Relaxed structures: Pm-3m LaMg(100) on P4/nmm NdOCl(001)

1 cell of LaMg(100) on 1 of NdOCl(001), with [001] along [100]; the film is strained by +1.7% and +1.7% in the plane and −2.8% along its normal. The learned potential PET-MAD placed the film on the substrate, for up to three pairs of terminations. DFT then relaxed up to 6 Å on each side of the interface, with the rest of the substrate held and the rest of the film rigid, and the same atoms of each slab alone.

The interface (6 Cl, 3 La, 3 Mg, 6 Nd and 6 O atoms), relaxed in r2SCAN+rVV10:
24
Lattice="4.0312 0 0 0 4.0312 0 0 0 44.8" pbc="T T F"
Cl 2.015 0.002 6.913
Nd 0.002 2.016 8.351
O 0.005 0.001 9.597
O 2.02 2.016 9.594
Nd 2.018 0.002 10.834
Cl 0 2.016 12.226
Cl 2.016 0 13.958
Nd 0 2.016 15.289
O 0 0 16.475
O 2.016 2.016 16.475
Nd 2.016 0 17.66
Cl 0 2.016 18.991
Cl 2.016 0 20.723
Nd 0 2.015 22.053
O 0 0 23.231
O 2.016 2.015 23.25
Nd 2.016 0 24.415
Cl 0 2.015 25.846
La 2.015 2.015 28.193
Mg 0 4.03 30.186
La 2.015 2.014 32.176
Mg 0 4.03 34.115
La 2.008 2.006 36.037
Mg 4.025 4.022 37.955

The strained slab of Pm-3m LaMg(100) alone (3 La and 3 Mg atoms), relaxed in r2SCAN+rVV10:
6
Lattice="4.0312 0 0 0 4.0312 0 0 0 22.4" pbc="T T F"
La 2.019 2.014 6.301
Mg 0.003 4.03 8.166
La 2.019 2.014 10.09
Mg 0.003 4.029 12.045
La 2.012 2.006 13.967
Mg 4.029 4.021 15.885

The interface (6 Cl, 3 La, 3 Mg, 6 Nd and 6 O atoms), relaxed in r2SCAN+rVV10:
24
Lattice="4.0312 0 0 0 4.0312 0 0 0 44.8" pbc="T T F"
Cl 2.015 0.002 6.794
Nd 0.002 2.016 8.232
O 0.005 0.001 9.477
O 2.02 2.016 9.475
Nd 2.018 0.002 10.714
Cl 0 2.016 12.107
Cl 2.016 0 13.839
Nd 0 2.016 15.169
O 0 0 16.355
O 2.016 2.016 16.355
Nd 2.016 0 17.541
Cl 0 2.016 18.872
Cl 2.016 0 20.604
Nd 0.002 2.016 21.938
O 0.002 0 23.125
O 2.018 2.016 23.125
Nd 2.018 0 24.313
Cl 0.004 2.016 25.64
Mg 0.021 2.021 28.301
La 2.036 0.005 30.402
Mg 0.021 2.021 32.384
La 2.037 0.006 34.334
Mg 0.024 2.02 36.197
La 2.039 0.003 37.977

The strained slab of Pm-3m LaMg(100) alone (3 La and 3 Mg atoms), relaxed in r2SCAN+rVV10:
6
Lattice="4.0312 0 0 0 4.0312 0 0 0 22.4" pbc="T T F"
Mg 0.034 2.024 6.331
La 2.05 0.008 8.355
Mg 0.034 2.024 10.297
La 2.049 0.009 12.242
Mg 0.036 2.023 14.105
La 2.051 0.006 15.885
